Relaxed point defects in Y2TiO5 (Pnma)

Each is one defect in a periodic cell, named by the atoms that it adds and removes. Nearby atoms may have rearranged, and its site needn't be the most stable one. Unless it was free, the lattice is the bulk crystal's, which may come from another functional.

One O vacancy (O59Ti12Y24, charge +2), loosely relaxed in r2SCAN:
95
Lattice="10.3401 0 0 0 11.0615 0 0 0 11.2422" pbc="T T T"
O 2.294 0.921 0.503
O 2.325 4.571 0.528
O 2.325 8.33 0.527
Y 3.753 6.452 0.649
Y 3.769 2.74 0.655
Y 3.767 10.162 0.657
O 5.137 0.92 1.181
O 5.092 4.594 1.196
O 5.093 8.309 1.195
O 8.005 0.921 1.298
Ti 8.544 2.797 1.305
O 7.904 4.622 1.287
Ti 8.561 6.452 1.322
O 7.904 8.283 1.287
Ti 8.543 10.107 1.305
O 10.3 2.834 1.663
O 10.299 10.07 1.663
O 10.303 6.451 1.759
Y 0.964 0.922 2.376
Y 1.179 4.613 2.508
Y 1.18 8.29 2.507
O 2.537 6.452 2.617
O 2.501 2.514 2.789
O 2.499 10.387 2.788
O 7.74 2.77 3.023
O 7.721 6.452 3.024
O 7.74 10.133 3.023
Y 6.425 0.92 3.102
Y 6.401 4.608 3.096
Y 6.401 8.296 3.096
O 5.167 2.758 3.875
O 5.15 6.452 3.897
O 5.166 10.146 3.875
Ti 3.44 2.931 4.298
O 2.785 4.63 4.324
Ti 3.424 6.451 4.295
O 2.785 8.273 4.327
Ti 3.439 9.973 4.298
O 10.313 4.613 4.44
O 10.313 8.292 4.44
O 0.064 0.918 4.465
Y 8.93 2.785 4.984
Y 8.923 6.452 4.973
Y 8.927 10.117 4.985
O 7.559 0.921 5.123
O 7.517 4.605 5.122
O 7.515 8.297 5.122
O 2.811 2.505 5.954
O 2.809 10.401 5.952
O 2.838 6.45 6.098
Y 1.365 4.62 6.281
Y 1.364 8.278 6.282
Y 1.217 0.924 6.469
O 0.03 2.82 6.828
O 0.074 6.45 6.794
O 0.033 10.084 6.827
O 7.584 2.769 6.92
Ti 6.951 4.611 6.944
O 7.592 6.451 6.911
Ti 6.95 8.29 6.945
O 7.583 10.133 6.92
Ti 6.975 0.92 6.952
O 5.201 4.595 7.317
O 5.201 8.307 7.318
O 5.24 0.921 7.364
Y 3.998 2.748 8.14
Y 3.961 6.451 8.122
Y 4 10.155 8.14
O 2.675 0.92 8.227
O 2.634 4.574 8.182
O 2.635 8.329 8.181
O 7.81 0.921 8.655
Y 9.104 2.786 8.747
O 7.783 4.62 8.656
Y 9.127 6.451 8.741
O 7.784 8.282 8.656
Y 9.104 10.117 8.747
O 0.087 0.921 9.375
O 0.062 4.606 9.509
O 0.062 8.297 9.508
Ti 1.798 0.921 9.906
O 2.434 2.759 9.948
Ti 1.794 4.596 9.914
O 2.418 6.451 9.943
Ti 1.794 8.307 9.914
O 2.433 10.144 9.949
O 5.195 2.756 10.068
O 5.208 6.452 10.062
O 5.195 10.148 10.069
Y 6.579 0.921 10.598
Y 6.552 4.621 10.599
Y 6.552 8.282 10.599
O 7.979 2.77 10.745
O 8.009 6.452 10.747
O 7.979 10.133 10.745

One O vacancy (O59Ti12Y24), loosely relaxed in r2SCAN:
95
Lattice="10.3401 0 0 0 11.0615 0 0 0 11.2422" pbc="T T T"
O 2.329 0.92 0.487
O 2.326 4.599 0.5
O 2.327 8.306 0.501
Y 3.762 2.757 0.646
Y 3.758 6.451 0.647
Y 3.766 10.148 0.645
O 5.126 0.923 1.157
O 5.109 4.605 1.182
O 5.108 8.297 1.181
O 7.94 0.921 1.296
Ti 8.554 2.771 1.327
O 7.909 4.612 1.301
Ti 8.548 6.452 1.337
O 7.908 8.293 1.3
Ti 8.554 10.133 1.326
O 10.293 2.783 1.715
O 10.294 10.12 1.714
O 10.283 6.452 1.758
Y 1.165 0.922 2.494
Y 1.204 4.599 2.518
Y 1.201 8.304 2.519
O 2.522 2.693 2.619
O 2.523 6.452 2.581
O 2.523 10.211 2.623
O 7.72 2.769 3.033
O 7.69 6.452 3.036
O 7.721 10.135 3.032
Y 6.379 0.919 3.105
Y 6.368 4.602 3.111
Y 6.367 8.304 3.11
O 5.142 2.729 3.864
O 5.102 6.452 3.877
O 5.142 10.174 3.862
Ti 3.405 2.76 4.287
O 2.718 4.608 4.323
Ti 3.363 6.453 4.288
O 2.719 8.299 4.321
Ti 3.407 10.145 4.288
O 10.313 0.92 4.444
O 10.273 4.61 4.442
O 10.275 8.297 4.443
Y 8.93 2.772 4.985
Y 8.926 6.453 4.977
Y 8.927 10.132 4.982
O 7.517 0.922 5.131
O 7.491 4.607 5.131
O 7.49 8.297 5.131
O 2.845 2.679 6.085
O 2.846 6.452 6.118
O 2.84 10.225 6.087
Y 1.384 0.924 6.278
Y 1.406 4.603 6.257
Y 1.407 8.299 6.257
O 0.053 2.782 6.808
O 0.064 6.45 6.794
O 0.052 10.123 6.804
O 7.592 2.767 6.927
O 7.596 6.451 6.924
O 7.591 10.137 6.926
Ti 6.968 0.921 6.955
Ti 6.959 4.609 6.956
Ti 6.959 8.294 6.955
O 5.235 0.922 7.378
O 5.221 4.605 7.356
O 5.222 8.298 7.357
Y 3.972 2.756 8.135
Y 3.967 6.452 8.129
Y 3.973 10.147 8.133
O 2.646 0.921 8.219
O 2.641 4.598 8.199
O 2.641 8.306 8.199
O 7.823 0.921 8.652
Y 9.141 2.769 8.735
O 7.814 4.612 8.657
Y 9.145 6.452 8.732
O 7.815 8.292 8.656
Y 9.143 10.135 8.733
O 0.054 0.921 9.501
O 0.058 4.609 9.511
O 0.06 8.295 9.51
Ti 1.79 0.922 9.911
O 2.426 2.765 9.942
Ti 1.795 4.604 9.911
O 2.427 6.451 9.939
Ti 1.796 8.3 9.911
O 2.425 10.139 9.941
O 5.223 2.766 10.061
O 5.226 6.451 10.064
O 5.222 10.139 10.061
Y 6.585 0.92 10.597
Y 6.576 4.609 10.602
Y 6.574 8.295 10.602
O 8.008 2.768 10.747
O 8.017 6.453 10.75
O 8.009 10.135 10.745
